Relaxed point defects in Sr3WN4 (C2/c)

Each is one defect in a periodic cell, named by the atoms that it adds and removes. Nearby atoms may have rearranged, and its site needn't be the most stable one. Unless it was free, the lattice is the bulk crystal's, which may come from another functional.

One interstitial W atom (N24Sr18W7, charge +5, atomic moments summing to 0.4 μB), loosely relaxed in r2SCAN+rVV10:
49
Lattice="-1.3852 0 9.7907 -8.9001 -5.1497 0.0046 8.9001 -5.1497 -0.0046" pbc="T T T"
N -1.271 -7.457 0.426
N 4.562 -6.218 0.611
Sr 5.656 -3.861 0.634
Sr 2.549 -7.885 1.137
Sr 0.209 -3.529 1.074
N 1.029 -5.918 1.549
N -1.875 -5.218 1.571
N -1.847 -2.246 1.847
N -6.781 -5.22 1.916
N 3.768 -2.628 1.851
W -0.568 -6.676 1.994
W 5.397 -6.624 2.228
Sr -4.056 -4.689 2.397
Sr -0.464 -0.088 2.474
W -6.28 -6.731 2.896
Sr 2.885 -4.831 3.023
N 5.763 -5.031 3.078
N -0.354 -7.975 3.328
N 4.138 -7.61 3.3
N 1.164 -2.628 3.47
Sr -1.102 -3.488 4.043
Sr -3.271 -7.963 4.064
N -5.281 -6.072 4.35
Sr -6.61 -3.866 4.499
Sr -0.178 -6.976 5.534
Sr 4.959 -6.369 5.478
N 3.899 -3.954 5.843
Sr 1.906 -2.431 5.95
N -1.941 -2.598 6.225
Sr -4.043 -5.237 6.347
N -2.228 -8.081 6.503
N 0.135 -4.762 6.804
N -5.459 -2.839 6.768
N -7.297 -5.208 6.895
W -3.867 -8.612 7.235
Sr -1.022 -0.185 7.386
W -1.157 -3.634 7.525
Sr 2.374 -5.675 7.945
W -6.523 -3.866 7.884
N 5.297 -5.028 8.155
N -4.597 -7.128 8.335
N 1.061 -7.888 8.438
Sr -1.072 -6.87 8.502
N -2.534 -4.729 8.54
N -0.466 -2.407 8.7
Sr -3.798 -2.252 9.06
N -5.387 -4.61 9.396
Sr -7.17 -6.601 9.478
W -3.776 -5.707 9.564

N in place of one Sr atom (N25Sr17W6, charge +1), loosely relaxed in r2SCAN+rVV10:
48
Lattice="-1.3852 0 9.7907 -8.9001 -5.1497 0.0046 8.9001 -5.1497 -0.0046" pbc="T T T"
N 4.533 -6.042 0.396
Sr 5.782 -3.739 0.379
Sr 2.495 -7.858 0.935
Sr 0.104 -3.716 1.023
N -0.771 -8.121 1.246
N -1.96 -2.409 1.59
N -4.966 -7.535 1.736
Sr -3.762 -4.648 1.881
W 5.379 -6.579 1.981
N -6.803 -5.01 2.03
N 1.094 -5.976 2.141
Sr -0.458 -0.236 2.352
W -0.417 -6.91 2.603
W -6.189 -6.569 2.821
N -1.743 -5.694 2.803
N 5.854 -5.034 2.885
N 4.155 -7.579 3.032
Sr 3.022 -4.684 2.97
N 1.263 -2.541 3.324
Sr -3.291 -7.817 3.735
N -5.213 -6.018 4.331
Sr -0.748 -3.816 4.329
N -0.624 -8.01 4.372
Sr -6.56 -3.711 4.422
Sr 5.03 -6.52 5.259
N -1.158 -7.451 5.462
N 3.936 -4.152 5.452
Sr 2.083 -2.337 5.868
N -2.105 -8.148 6.113
N -1.864 -2.438 6.19
N 0.449 -4.187 6.656
N -5.572 -2.683 6.663
N -7.353 -5.186 6.788
Sr -4.214 -5.186 6.835
W 5.021 -3.598 6.83
Sr -0.933 -0.153 7.239
W -1.001 -3.41 7.538
Sr 2.162 -5.628 7.662
W -6.81 -3.666 7.724
N -4.838 -7.518 7.857
N 5.387 -5.025 7.894
N 0.662 -7.743 8.246
N -2.222 -4.586 8.408
Sr -1.612 -6.947 8.666
Sr -3.872 -2.324 8.802
N -0.521 -2.152 8.839
Sr -7.052 -6.554 9.246
N -5.879 -4.237 9.234

N in place of one Sr atom (N25Sr17W6, charge +3), loosely relaxed in r2SCAN+rVV10:
48
Lattice="-1.3852 0 9.7907 -8.9001 -5.1497 0.0046 8.9001 -5.1497 -0.0046" pbc="T T T"
Sr 5.749 -3.754 0.443
N 4.587 -6.056 0.529
Sr 2.646 -7.902 0.978
Sr 0.251 -3.851 1.001
N -1.751 -2.276 1.505
N -0.921 -8.069 1.563
Sr -3.734 -4.793 1.739
N -4.948 -7.572 1.772
N -6.747 -5.069 1.992
W 5.541 -6.621 2.05
N 1.225 -6.098 2.1
Sr -0.375 -0.152 2.236
N -1.498 -5.356 2.518
W -0.376 -6.745 2.733
W -6.184 -6.622 2.854
Sr 3.069 -4.722 2.991
N 5.968 -5.134 3.095
N -4.418 -2.627 3.115
N 1.25 -2.583 3.333
Sr -3.25 -7.835 3.799
Sr -1.153 -3.355 3.947
N -5.24 -6.085 4.378
Sr -6.367 -3.733 4.407
N -0.8 -7.424 4.672
Sr 5.034 -6.462 5.383
N 3.993 -4.093 5.534
N -1.336 -6.72 5.669
N -0.966 -5.468 5.928
Sr 1.957 -2.366 5.894
N -1.662 -2.423 6.339
N -2.346 -7.309 6.408
Sr -0.901 -10.04 6.679
N 3.283 -7.748 6.703
N -7.362 -5.152 6.744
W -3.885 -8.57 6.916
Sr -4.297 -5.294 6.89
W -1.102 -3.942 7.267
W -6.845 -3.633 7.722
Sr 2.091 -5.57 7.916
N 5.637 -4.833 7.901
N -5.011 -7.565 7.987
N 0.499 -3.599 8.127
N 0.583 -7.764 8.283
N -2.327 -4.419 8.541
Sr -3.861 -2.274 8.779
Sr -1.665 -6.983 9.021
Sr -7.129 -6.618 9.214
N -5.905 -4.249 9.198

N in place of one Sr atom (N25Sr17W6, charge -1, atomic moments summing to 1.3 μB), loosely relaxed in r2SCAN+rVV10:
48
Lattice="-1.3852 0 9.7907 -8.9001 -5.1497 0.0046 8.9001 -5.1497 -0.0046" pbc="T T T"
N 4.578 -6.161 0.536
Sr 5.68 -3.795 0.526
N -0.899 -8.11 0.879
Sr 0.231 -3.563 0.912
Sr 2.518 -7.909 1.035
N 0.983 -5.841 1.561
N -1.984 -2.625 1.69
N -6.68 -5.216 1.871
N 3.9 -2.575 1.867
Sr -3.753 -4.784 1.957
W 5.437 -6.67 2.114
Sr -0.362 -10.256 2.31
W -0.399 -6.945 2.273
W -6.197 -6.698 2.882
N -1.822 -5.902 2.939
N 5.974 -5.136 3.008
Sr 2.809 -4.834 3.109
N -4.732 -2.481 3.15
N 1.193 -2.609 3.316
N 0.179 -8.165 3.535
Sr -0.997 -3.754 3.96
Sr -3.135 -7.856 4.071
N -5.305 -6.098 4.427
Sr -6.572 -3.766 4.506
Sr 4.974 -6.517 5.384
N 3.887 -4.187 5.423
N 0.94 -5.104 5.526
Sr 1.886 -2.393 5.869
N -1.706 -2.307 6.012
N 0.187 -4.59 6.398
N -2.77 -7.702 6.645
N -7.407 -5.2 6.834
N -5.579 -2.724 6.769
Sr -4.354 -5.553 6.909
W 4.703 -3.693 7.021
Sr -1.052 -10.251 7.277
W -1.071 -3.39 7.349
W -6.808 -3.718 7.793
Sr 2.248 -5.663 7.858
N 5.27 -5.261 7.861
N 3.387 -2.771 8.029
N -2.373 -4.394 8.21
N 0.701 -7.754 8.321
N -0.426 -2.233 8.625
Sr -1.522 -6.783 8.655
Sr -3.978 -2.433 8.902
N -5.853 -4.326 9.284
Sr -7.128 -6.536 9.397

N in place of one Sr atom (N25Sr17W6, charge -3), loosely relaxed in r2SCAN+rVV10:
48
Lattice="-1.3852 0 9.7907 -8.9001 -5.1497 0.0046 8.9001 -5.1497 -0.0046" pbc="T T T"
N 4.424 -6.27 0.513
Sr 5.768 -3.995 0.507
Sr 0.313 -3.306 0.916
Sr 2.468 -8.041 1.012
N -1.583 -7.38 1.214
N 0.806 -5.725 1.21
N -2.054 -2.778 1.48
N -6.491 -5.352 1.806
N 3.978 -2.736 1.757
Sr -3.493 -5.013 1.881
W 5.389 -6.852 2.025
W -0.412 -6.578 2.431
W -6.081 -6.85 2.808
Sr 2.655 -5.098 3.03
N 5.825 -5.397 3.078
N -4.607 -2.822 3.054
N 1.35 -2.797 3.306
N -1.534 -5.518 3.488
N 0.138 -8.07 3.599
N 1.198 -6.927 3.783
Sr -3.146 -8.117 3.859
Sr -1.036 -3.116 3.883
N -5.159 -6.28 4.346
Sr -6.598 -3.973 4.291
Sr 4.895 -6.59 5.272
N 3.852 -4.297 5.472
Sr -0.386 -6.653 5.682
Sr 1.926 -2.516 5.839
N -1.752 -2.209 6.047
N -2.629 -7.81 6.455
N 0.329 -4.417 6.596
N 3.23 -7.856 6.687
Sr -4.314 -5.569 6.704
N -7.385 -5.234 6.716
W 4.788 -3.707 6.974
W -1.065 -3.389 7.32
Sr -1.053 -0.054 7.265
W -6.888 -3.725 7.688
Sr 2.185 -5.601 7.911
N -5.311 -7.816 7.988
N 5.306 -5.195 7.97
N -2.422 -4.456 8.072
N 0.517 -7.815 8.18
N -0.426 -2.197 8.604
Sr -4.001 -2.504 8.779
Sr -1.734 -6.703 8.943
N -5.952 -4.293 9.201
Sr -7.065 -6.565 9.347

N in place of one Sr atom (N25Sr17W6, charge -5), loosely relaxed in r2SCAN+rVV10:
48
Lattice="-1.3852 0 9.7907 -8.9001 -5.1497 0.0046 8.9001 -5.1497 -0.0046" pbc="T T T"
N 4.492 -6.292 0.538
Sr 2.484 -8.048 0.945
N -1.77 -6.624 0.917
Sr 6.272 -3.847 0.864
Sr 0.294 -3.47 0.922
N 0.958 -5.891 1.153
N -2.02 -2.801 1.595
N -6.502 -5.388 1.813
N 4.077 -2.713 1.811
Sr -3.406 -5.109 1.916
W 5.372 -6.887 2.087
W -0.457 -6.761 2.421
N -0.749 -8.573 2.605
W -6.058 -6.876 2.82
Sr 2.676 -5.166 2.93
N 5.721 -5.428 3.149
N -4.681 -2.83 3.084
N 1.378 -2.867 3.276
N -1.631 -5.796 3.658
N 1.12 -6.806 3.805
Sr -0.979 -3.359 3.922
Sr -3.136 -8.126 3.975
Sr -6.858 -3.904 4.123
N -5.217 -6.29 4.389
Sr 4.918 -6.61 5.303
N 3.922 -4.331 5.588
Sr -0.327 -6.579 5.676
Sr 1.964 -2.534 5.829
N -1.599 -2.113 5.99
N -2.586 -7.824 6.527
N -7.375 -5.188 6.604
Sr -4.341 -5.562 6.71
N 0.356 -4.388 6.674
N 3.243 -7.758 6.755
W 4.831 -3.704 7.084
W -1.026 -3.291 7.322
Sr -9.915 -5.135 7.352
W -6.881 -3.712 7.645
N -5.334 -7.778 7.949
Sr 2.246 -5.528 8.033
N -2.453 -4.318 7.959
N 5.381 -5.157 8.136
N 0.493 -7.883 8.158
N -0.407 -2.164 8.678
Sr -1.66 -6.512 8.875
Sr -4.017 -2.487 8.866
N -5.972 -4.308 9.156
Sr -6.978 -6.598 9.405

N in place of one Sr atom (N25Sr17W6, charge +2, atomic moments summing to 0.7 μB), loosely relaxed in r2SCAN+rVV10:
48
Lattice="-1.3852 0 9.7907 -8.9001 -5.1497 0.0046 8.9001 -5.1497 -0.0046" pbc="T T T"
Sr 5.776 -3.751 0.449
N 4.587 -6.054 0.532
Sr 2.612 -7.883 0.991
Sr 0.242 -3.868 0.989
N -0.859 -8.105 1.501
N -1.758 -2.27 1.527
N -4.938 -7.55 1.782
Sr -3.762 -4.779 1.757
N -6.758 -5.056 2.012
W 5.532 -6.613 2.061
N 1.239 -6.078 2.136
Sr -0.384 -0.152 2.296
N -1.516 -5.383 2.435
W -0.388 -6.766 2.699
W -6.185 -6.61 2.863
Sr 3.073 -4.71 3.015
N 5.954 -5.114 3.09
N -4.435 -2.611 3.13
N 1.253 -2.576 3.338
Sr -3.238 -7.813 3.832
Sr -1.149 -3.424 3.958
N -5.253 -6.061 4.389
Sr -6.412 -3.695 4.422
N -0.746 -7.414 4.604
Sr 5.057 -6.467 5.4
N 3.961 -4.105 5.54
N -1.331 -6.748 5.656
N -1.061 -5.434 5.935
Sr 1.941 -2.363 5.906
N -1.6 -2.394 6.293
N -2.362 -7.405 6.365
Sr -0.918 -10.04 6.713
N 3.305 -7.769 6.714
N -7.366 -5.158 6.774
W -3.895 -8.579 6.916
Sr -4.262 -5.306 6.858
W -1.087 -3.941 7.245
W -6.833 -3.639 7.741
Sr 2.092 -5.56 7.897
N 5.618 -4.865 7.9
N -4.999 -7.555 8
N 0.514 -3.596 8.133
N 0.605 -7.753 8.293
N -2.33 -4.391 8.524
Sr -3.852 -2.268 8.791
Sr -1.661 -6.972 8.956
Sr -7.112 -6.636 9.21
N -5.906 -4.25 9.223

N in place of one Sr atom (N25Sr17W6, charge -2, atomic moments summing to 0.7 μB), loosely relaxed in r2SCAN+rVV10:
48
Lattice="-1.3852 0 9.7907 -8.9001 -5.1497 0.0046 8.9001 -5.1497 -0.0046" pbc="T T T"
N 4.593 -6.171 0.522
Sr 5.659 -3.813 0.517
N -0.909 -8.117 0.866
Sr 0.201 -3.578 0.923
Sr 2.537 -7.881 1.016
N 0.973 -5.854 1.566
N -2.007 -2.633 1.689
N -6.655 -5.192 1.874
N 3.906 -2.564 1.862
Sr -3.731 -4.765 1.956
W 5.428 -6.659 2.116
W -0.405 -6.962 2.268
Sr 8.545 -5.135 2.3
W -6.188 -6.687 2.874
N -1.822 -5.916 2.941
N 5.996 -5.123 2.991
N 4.141 -7.606 3.148
Sr 2.665 -4.887 3.27
N 1.179 -2.566 3.3
N 0.188 -8.183 3.521
Sr -3.157 -7.861 4.054
Sr -0.917 -3.822 4.093
N -5.309 -6.099 4.433
Sr -6.569 -3.773 4.494
Sr 4.995 -6.513 5.377
N 3.92 -4.178 5.431
N 0.991 -5.044 5.484
Sr 1.879 -2.404 5.878
N -1.749 -2.302 6.055
N 0.155 -4.538 6.383
N -2.77 -7.661 6.623
N -5.57 -2.736 6.742
N -7.409 -5.211 6.826
Sr -4.335 -5.539 6.92
W 4.725 -3.671 7.028
Sr -1.054 -0.043 7.292
W -1.07 -3.427 7.371
Sr 2.177 -5.652 7.701
W -6.799 -3.726 7.777
N 5.302 -5.225 7.886
N 3.409 -2.735 8.022
N -2.376 -4.425 8.249
N 0.721 -7.757 8.309
Sr -1.496 -6.789 8.636
N -0.433 -2.227 8.643
Sr -3.975 -2.413 8.881
N -5.844 -4.33 9.269
Sr -7.13 -6.537 9.398

N in place of one Sr atom (N25Sr17W6, charge -4, atomic moments summing to 0.7 μB), loosely relaxed in r2SCAN+rVV10:
48
Lattice="-1.3852 0 9.7907 -8.9001 -5.1497 0.0046 8.9001 -5.1497 -0.0046" pbc="T T T"
N 4.447 -6.274 0.56
Sr 6.149 -3.917 0.773
N -1.817 -6.735 0.936
Sr 0.325 -3.329 0.935
Sr 2.442 -8.078 1.005
N 0.89 -5.759 1.179
N -2.032 -2.767 1.56
N -6.477 -5.409 1.836
N 4.039 -2.774 1.815
Sr -3.423 -5.073 1.894
W 5.363 -6.875 2.085
W -0.445 -6.624 2.356
N -0.764 -8.521 2.467
W -6.051 -6.904 2.84
Sr 2.645 -5.184 2.988
N -4.657 -2.827 3.114
N 5.737 -5.426 3.15
N 1.378 -2.869 3.321
N -1.547 -5.659 3.599
N 1.054 -7.045 3.693
Sr -3.148 -8.14 3.944
Sr -1.007 -3.234 3.912
Sr -6.633 -3.979 4.249
N -5.171 -6.314 4.392
Sr 4.949 -6.599 5.319
Sr -0.342 -6.62 5.639
N 3.894 -4.347 5.576
Sr 1.953 -2.528 5.859
N -1.616 -2.115 6.031
N -2.591 -7.82 6.493
N -7.355 -5.18 6.643
N 0.342 -4.427 6.626
N 3.224 -7.757 6.74
Sr -4.322 -5.579 6.732
W 4.828 -3.708 7.056
W -1.015 -3.319 7.322
Sr -9.903 -5.153 7.385
W -6.88 -3.699 7.68
N -5.316 -7.782 7.948
Sr 2.219 -5.539 8.034
N -2.438 -4.328 8.006
N 5.377 -5.146 8.125
N 0.493 -7.867 8.197
N -0.338 -2.19 8.645
Sr -4.016 -2.472 8.849
Sr -1.675 -6.536 8.88
N -5.956 -4.288 9.186
Sr -6.951 -6.593 9.418

N in place of one W atom (N25Sr18W5, charge +1), loosely relaxed in r2SCAN+rVV10:
48
Lattice="-1.3852 0 9.7907 -8.9001 -5.1497 0.0046 8.9001 -5.1497 -0.0046" pbc="T T T"
Sr 5.654 -3.87 0.438
N 4.473 -6.067 0.458
Sr 0.233 -3.51 0.779
Sr 2.402 -7.858 1.003
N 0.409 -5.914 1.431
N -1.992 -2.562 1.603
N 4.04 -2.484 1.797
N -6.672 -5.167 1.873
Sr -3.614 -4.743 1.879
W 5.379 -6.648 1.996
N -0.325 -6.583 2.385
Sr -0.358 -0.245 2.528
N 0.174 -7.882 2.663
W -6.101 -6.644 2.826
N 5.907 -5.093 2.848
Sr 2.937 -4.725 3.014
N 4.127 -7.585 3.053
N -1.311 -6.014 3.128
N 1.279 -2.562 3.255
N -0.172 -8.447 3.871
Sr -3.074 -7.905 3.907
Sr -0.898 -3.636 3.97
N -5.202 -6.029 4.348
Sr -6.554 -3.802 4.392
Sr 4.95 -6.502 5.307
N 3.872 -4.183 5.437
Sr -0.438 -6.853 5.749
Sr 1.887 -2.37 5.877
N -1.773 -2.299 5.973
N 0.237 -4.474 6.31
N -2.696 -7.59 6.499
N 3.162 -7.683 6.684
Sr -4.337 -5.454 6.808
N -7.361 -5.101 6.78
W 4.797 -3.587 6.965
W -1.05 -3.454 7.248
Sr -1.015 -0.116 7.218
W -6.91 -3.577 7.74
Sr 2.144 -5.46 7.77
N -5.319 -7.744 8.014
N 5.388 -5.038 7.988
N 0.461 -7.695 8.19
N -2.341 -4.464 8.199
N -0.277 -2.309 8.495
Sr -3.986 -2.361 8.762
Sr -1.791 -6.782 8.955
Sr -7.08 -6.439 9.335
N -5.958 -4.123 9.261

N in place of one W atom (N25Sr18W5, charge +3), loosely relaxed in r2SCAN+rVV10:
48
Lattice="-1.3852 0 9.7907 -8.9001 -5.1497 0.0046 8.9001 -5.1497 -0.0046" pbc="T T T"
N 4.477 -6.286 0.533
Sr 5.718 -3.932 0.508
Sr 0.242 -3.475 0.875
Sr 2.487 -7.883 1.098
N -1.134 -7.972 1.277
N 0.921 -5.829 1.543
N -2.093 -2.847 1.557
N -6.527 -5.199 1.729
N 3.911 -2.649 1.822
W 5.441 -6.812 2.061
Sr -3.514 -4.931 2.335
Sr -0.295 -10.192 2.454
W -0.338 -6.848 2.525
W -6.13 -6.673 2.808
N 6.035 -5.303 2.978
Sr 2.873 -4.819 2.954
N -4.661 -2.609 3.167
N 1.228 -2.476 3.299
N -1.575 -5.887 3.596
N 0.487 -8.067 3.674
Sr -3.187 -8.069 3.927
Sr -0.96 -3.443 4.08
N -5.175 -6.085 4.326
Sr -6.331 -3.805 4.535
Sr 4.906 -6.446 5.35
N 3.94 -4.12 5.432
Sr -0.258 -6.771 5.766
Sr 1.988 -2.501 5.843
N -1.868 -2.259 6.156
N 0.213 -4.405 6.398
N -2.49 -7.864 6.624
Sr -3.893 -5.673 6.551
N 2.45 -7.181 6.662
W 4.828 -3.689 7.024
N -6.714 -5.253 7.072
W -1.058 -3.42 7.362
N -6.104 -4.345 7.541
Sr -1.164 -0.143 7.464
N 1.807 -7.831 7.55
N 5.231 -5.265 7.93
N -5.273 -7.817 8.054
N 0.71 -7.669 8.167
Sr 2.001 -5.133 8.156
N -2.345 -4.453 8.294
N -0.187 -2.293 8.587
Sr -4.139 -2.49 8.744
Sr -1.694 -6.773 9.001
Sr -7.001 -6.524 9.417

N in place of one W atom (N25Sr18W5, charge -1), loosely relaxed in r2SCAN+rVV10:
48
Lattice="-1.3852 0 9.7907 -8.9001 -5.1497 0.0046 8.9001 -5.1497 -0.0046" pbc="T T T"
Sr 5.669 -3.789 0.445
N 4.546 -6.118 0.608
Sr 2.824 -8.129 0.707
Sr 0.298 -3.498 0.823
N -0.984 -8.07 1.026
N 1.032 -5.883 1.352
N -1.829 -2.415 1.685
N 3.901 -2.598 1.818
N -6.764 -5.259 1.856
Sr -3.542 -4.852 2.046
W 5.495 -6.638 2.149
W -0.25 -6.909 2.296
Sr -0.38 -10.213 2.377
W -6.226 -6.752 2.839
Sr 2.893 -4.884 2.859
N 5.944 -5.087 3.051
N -4.564 -2.557 3.195
N -1.511 -5.891 3.275
N 1.241 -2.734 3.314
N 0.464 -8.044 3.583
Sr -3.312 -7.867 3.979
Sr -1.029 -3.506 4.019
N -5.341 -6.183 4.377
Sr -6.354 -3.882 4.413
N 3.823 -4.172 5.439
Sr 4.809 -6.552 5.481
Sr -0.353 -6.835 5.621
Sr 1.898 -2.436 5.888
N -1.831 -2.243 6.057
N 0.235 -4.465 6.416
N -2.509 -7.928 6.537
N 2.81 -7.791 6.766
N -7.382 -4.609 6.789
W 4.758 -3.638 6.969
N 1.681 -8.486 7.145
W -1.054 -3.396 7.313
Sr -4.646 -5.244 7.402
Sr 7.781 -5.184 7.354
N 0.715 -7.827 7.886
Sr 2.157 -5.519 7.939
N 5.136 -5.197 7.902
N -5.363 -7.741 7.978
N -2.293 -4.413 8.293
N -0.271 -2.223 8.529
Sr -1.503 -6.779 8.783
Sr -4.076 -2.486 8.974
Sr -7.053 -6.343 9.415
N -5.532 -4.413 9.569

N in place of one W atom (N25Sr18W5, charge -3), loosely relaxed in r2SCAN+rVV10:
48
Lattice="-1.3852 0 9.7907 -8.9001 -5.1497 0.0046 8.9001 -5.1497 -0.0046" pbc="T T T"
N 4.557 -6.187 0.437
Sr 5.574 -3.83 0.392
Sr 2.759 -8.136 0.569
Sr 0.335 -3.472 0.821
N -1.166 -8.018 1.269
N 0.941 -5.854 1.594
N -1.781 -2.39 1.688
N -6.822 -5.218 1.794
N 3.89 -2.532 1.818
W 5.478 -6.654 2.013
Sr -3.55 -4.81 2.048
Sr -0.436 -10.186 2.484
W -0.349 -6.885 2.512
W -6.251 -6.67 2.815
N 5.842 -5.082 2.935
Sr 2.899 -4.847 2.949
N -4.567 -2.554 3.058
N 1.253 -2.687 3.294
N -1.616 -5.833 3.427
N 0.309 -8.049 3.818
Sr -3.35 -7.826 3.927
Sr -0.97 -3.492 4.013
N -5.363 -6.076 4.344
Sr -6.307 -3.695 4.5
Sr 5.105 -6.423 5.333
N 3.824 -4.158 5.405
Sr -0.536 -6.763 5.844
Sr 1.893 -2.485 5.85
N -1.589 -2.133 6.039
N 0.316 -4.431 6.406
N -2.751 -7.626 6.465
N -5.334 -2.664 6.522
N -7.5 -5.161 6.628
W 4.712 -3.561 6.954
Sr -4.496 -5.154 7.208
N -7.155 -4.275 7.333
W -0.937 -3.328 7.315
Sr -1.082 -10.156 7.546
Sr 2.201 -6.046 7.641
N -5.395 -7.686 7.967
N 5.301 -5.017 7.959
N 0.185 -7.898 8.079
N -2.222 -4.352 8.228
N -0.231 -2.185 8.607
Sr -3.992 -2.48 8.801
Sr -1.781 -6.769 8.967
Sr -6.979 -6.336 9.403
N -5.413 -4.459 9.538

N in place of one W atom (N25Sr18W5, charge -5), loosely relaxed in r2SCAN+rVV10:
48
Lattice="-1.3852 0 9.7907 -8.9001 -5.1497 0.0046 8.9001 -5.1497 -0.0046" pbc="T T T"
N 4.729 -6.145 0.545
Sr 5.793 -3.833 0.479
N 1.548 -5.547 0.645
Sr 0.327 -3.459 0.806
Sr 2.582 -7.909 1.029
N -1.654 -7.395 1.636
N -1.996 -2.794 1.566
N 4.018 -2.471 1.743
Sr -3.653 -4.812 1.88
N -6.674 -5.237 2.027
W 5.606 -6.701 2.088
N -1.533 -6.141 2.078
Sr -0.184 -9.489 2.572
W -6.166 -6.83 2.857
N 6.28 -5.24 3.034
Sr 2.188 -5.41 3.054
N -4.51 -2.567 3.127
N 1.292 -2.848 3.278
N -1.634 -5.841 3.401
N 1.064 -7.598 3.648
Sr -3.313 -8.001 3.885
Sr -1.058 -3.366 3.969
N -5.267 -6.329 4.424
Sr -6.199 -3.922 4.479
Sr 4.933 -6.473 5.363
N 3.866 -4.213 5.426
Sr -0.345 -6.859 5.506
Sr 1.879 -2.535 5.9
N -1.796 -2.233 6.064
N 0.132 -4.502 6.249
N -2.676 -7.749 6.467
N -5.402 -2.91 6.71
Sr -4.268 -5.578 6.865
N -7.308 -5.242 6.899
W 4.761 -3.676 6.968
W -1.086 -3.481 7.246
Sr -9.908 -5.166 7.433
W -6.797 -3.656 7.724
N 5.37 -5.184 7.854
N -5.351 -7.813 8.046
N 0.606 -7.703 8.023
N -2.395 -4.465 8.198
Sr 1.631 -5.336 8.541
N -0.175 -2.436 8.488
Sr -3.961 -2.385 8.812
Sr -1.63 -6.697 9.269
N -5.976 -4.156 9.347
Sr -7.083 -6.452 9.377

N in place of one W atom (N25Sr18W5, charge -7, atomic moments summing to 1.2 μB), loosely relaxed in r2SCAN+rVV10:
48
Lattice="-1.3852 0 9.7907 -8.9001 -5.1497 0.0046 8.9001 -5.1497 -0.0046" pbc="T T T"
Sr 2.887 -8.406 0.087
N 4.567 -6.299 0.35
Sr 5.652 -3.914 0.444
Sr 0.359 -3.17 0.714
N -1.169 -7.999 1.454
N -6.997 -5.438 1.576
N 0.586 -5.445 1.588
N -1.782 -2.326 1.722
N 3.828 -2.689 1.782
W 5.42 -6.695 1.986
Sr -3.598 -4.817 2.214
Sr -0.48 -10.092 2.64
W -0.39 -6.7 2.575
W -6.288 -6.744 2.722
N 5.718 -5.081 2.832
Sr 2.714 -4.978 2.975
N -4.598 -2.584 3.09
N 1.313 -2.79 3.319
N -1.738 -5.867 3.605
N 0.713 -7.543 3.787
Sr -3.418 -7.863 3.954
Sr -0.917 -3.523 3.951
N -5.321 -6.036 4.147
Sr -6.363 -3.727 4.77
Sr 5.133 -6.395 5.28
N 3.913 -4.169 5.392
Sr 1.939 -2.47 5.819
Sr -0.679 -6.793 5.899
N -1.665 -2.249 5.954
N 0.285 -4.448 6.145
N -3.077 -7.26 6.638
N -7.111 -5.34 6.739
N -5.26 -2.557 6.66
W 4.739 -3.584 6.999
W -0.9 -3.399 7.195
Sr -9.762 -5.174 7.264
Sr -4.554 -5.088 7.274
Sr 2.126 -5.843 7.603
N -7.422 -4.689 7.799
N 5.585 -4.962 7.948
N 3.317 -3.03 8.048
N 0.171 -7.253 8.17
N -2.176 -4.291 8.218
N -0.067 -2.256 8.389
Sr -3.906 -2.383 8.729
Sr -1.906 -6.615 9.087
Sr -6.84 -6.525 9.354
N -5.127 -4.728 9.666

N in place of one W atom (N25Sr18W5, charge +2, atomic moments summing to 0.5 μB), loosely relaxed in r2SCAN+rVV10:
48
Lattice="-1.3852 0 9.7907 -8.9001 -5.1497 0.0046 8.9001 -5.1497 -0.0046" pbc="T T T"
Sr 5.73 -3.872 0.488
N 4.532 -6.249 0.563
Sr 0.245 -3.525 0.927
Sr 2.559 -7.89 1.064
N -1.061 -7.99 1.24
N 1.009 -5.86 1.524
N -2.057 -2.805 1.613
N -6.529 -5.183 1.724
N 3.931 -2.619 1.808
W 5.47 -6.775 2.106
Sr -3.512 -4.893 2.342
Sr -0.262 -10.184 2.444
W -0.283 -6.851 2.49
W -6.117 -6.658 2.796
Sr 2.921 -4.798 2.935
N 6.059 -5.266 3.025
N -4.656 -2.575 3.188
N 1.24 -2.473 3.29
N -1.518 -5.851 3.525
N 0.512 -8.046 3.678
Sr -3.184 -8.011 3.941
Sr -0.962 -3.429 4.129
N -5.15 -6.076 4.312
Sr -6.346 -3.83 4.64
Sr 4.868 -6.433 5.389
N 3.943 -4.094 5.433
Sr -0.258 -6.786 5.755
Sr 1.97 -2.485 5.84
N -1.972 -2.365 6.222
N 0.222 -4.418 6.447
N -2.494 -7.798 6.581
Sr -3.991 -5.582 6.673
N 2.813 -7.265 6.852
N -7.508 -5.304 6.992
W 4.834 -3.62 7.01
N -6.483 -4.653 7.24
W -1.087 -3.478 7.424
Sr -1.157 -0.188 7.399
N 1.961 -7.984 7.511
N -5.262 -7.705 8.005
N 5.223 -5.164 7.971
N 0.855 -7.651 8.072
Sr 2.081 -5.208 8.122
N -2.35 -4.531 8.366
N -0.31 -2.319 8.663
Sr -4.043 -2.397 8.777
Sr -1.572 -6.838 8.954
Sr -7.065 -6.434 9.317
